Relaxed surfaces of Zr5NbC6 (C2/m)

Miller indices refer to the conventional cell with roughly a = 5.7 Å, b = 9.9 Å, c = 5.7 Å, beta = 109.5°. A slab's termination, or an adsorbate's site, needn't be the most stable one. Unless it was free, the lattice is the bulk crystal's, which may come from another functional.

A (10-1) slab (30 C, 5 Nb and 25 Zr atoms), relaxed in r2SCAN:
60
Lattice="6.6023 0 0 0 9.9028 0 0 0 24.4235" pbc="T T F"
C 3.311 0 7.531
C 6.596 0 7.617
Zr 1.649 1.668 7.62
Zr 4.954 1.653 7.621
C 0.043 3.345 7.553
C 3.261 3.348 7.561
Zr 4.951 4.951 7.637
C 0.043 6.558 7.553
C 3.261 6.555 7.561
Zr 1.649 8.235 7.62
Zr 4.954 8.25 7.621
Nb 1.653 4.951 7.757
C 4.98 1.624 9.845
C 1.654 4.951 9.821
C 4.98 8.279 9.845
Nb 0.006 0 9.88
Zr 3.299 0 9.897
C 1.621 1.619 9.851
Zr 3.314 3.287 9.911
Zr 6.592 3.29 9.911
C 4.95 4.951 9.9
Zr 3.314 6.616 9.911
Zr 6.592 6.613 9.911
C 1.621 8.284 9.851
C 0.004 0 12.17
Zr 1.652 1.645 12.212
Zr 4.953 1.639 12.212
C 3.332 3.331 12.213
C 6.574 3.331 12.211
Zr 1.652 4.951 12.212
Nb 4.953 4.951 12.212
C 3.332 6.572 12.213
C 6.574 6.572 12.211
Zr 1.652 8.257 12.212
Zr 4.953 8.264 12.212
C 3.299 0 12.254
Zr 0.004 0 14.527
Nb 3.298 0 14.544
Zr 3.314 3.29 14.512
Zr 6.592 3.287 14.513
C 4.956 4.951 14.524
Zr 3.314 6.613 14.512
Zr 6.592 6.616 14.513
C 1.682 1.619 14.572
C 4.926 1.624 14.578
C 1.65 4.951 14.603
C 1.682 8.284 14.572
C 4.926 8.279 14.578
Nb 1.651 4.951 16.667
C 3.309 0 16.806
Zr 1.654 1.668 16.804
Zr 4.952 1.653 16.802
Zr 4.955 4.951 16.787
Zr 1.654 8.235 16.804
Zr 4.952 8.25 16.802
C 6.595 0 16.892
C 0.043 3.348 16.862
C 3.261 3.345 16.871
C 0.043 6.555 16.862
C 3.261 6.558 16.871

A (131) slab (30 C, 5 Nb and 25 Zr atoms), relaxed in r2SCAN:
60
Lattice="7.3817 0 0 2.9539 8.8578 0 0 0 24.4273" pbc="T T F"
C 0.741 2.215 7.531
C 5.164 0.734 7.615
Zr 2.956 1.474 7.623
Zr 5.897 2.969 7.624
C 3.707 3.747 7.561
Zr 1.495 4.439 7.634
C 6.583 5.19 7.564
C 2.274 6.622 7.557
Zr 7.363 7.373 7.63
C 5.157 8.063 7.569
Zr 2.959 8.84 7.623
Nb 4.429 5.905 7.76
C 2.991 1.463 9.849
C 4.428 5.905 9.825
C 7.338 0.015 9.854
Nb 5.175 0.737 9.885
Zr 0.738 2.214 9.895
C 5.897 2.912 9.855
Zr 3.686 3.674 9.913
C 8.855 4.429 9.894
Zr 6.661 5.159 9.914
Zr 9.58 6.649 9.915
C 7.396 7.418 9.856
Zr 5.171 8.136 9.917
Zr 0 0 12.214
C 5.168 0.738 12.168
Zr 2.955 1.473 12.215
C 8.129 2.254 12.209
Zr 5.905 2.95 12.202
C 3.651 3.705 12.211
Nb 1.477 4.429 12.214
C 6.685 5.153 12.216
Zr 4.43 5.908 12.226
C 2.206 6.604 12.218
Zr 7.381 7.385 12.212
C 5.167 8.12 12.26
Zr 5.165 0.722 14.51
Zr 0.756 2.209 14.513
Zr 3.675 3.698 14.514
C 1.48 4.429 14.533
Zr 6.65 5.184 14.515
Zr 2.216 6.644 14.533
Nb 5.161 8.121 14.543
C 2.94 1.439 14.571
C 5.907 2.953 14.603
C 4.438 5.946 14.572
C 7.345 7.395 14.579
C 2.997 8.843 14.573
Nb 5.907 2.953 16.668
Zr 7.376 0.018 16.805
Zr 2.973 1.485 16.797
Zr 8.841 4.419 16.793
Zr 4.438 5.889 16.804
Zr 7.379 7.384 16.805
C 5.171 8.123 16.813
C 5.178 0.795 16.858
C 8.062 2.236 16.87
C 3.752 3.668 16.864
C 6.629 5.111 16.866
C 9.595 6.643 16.896
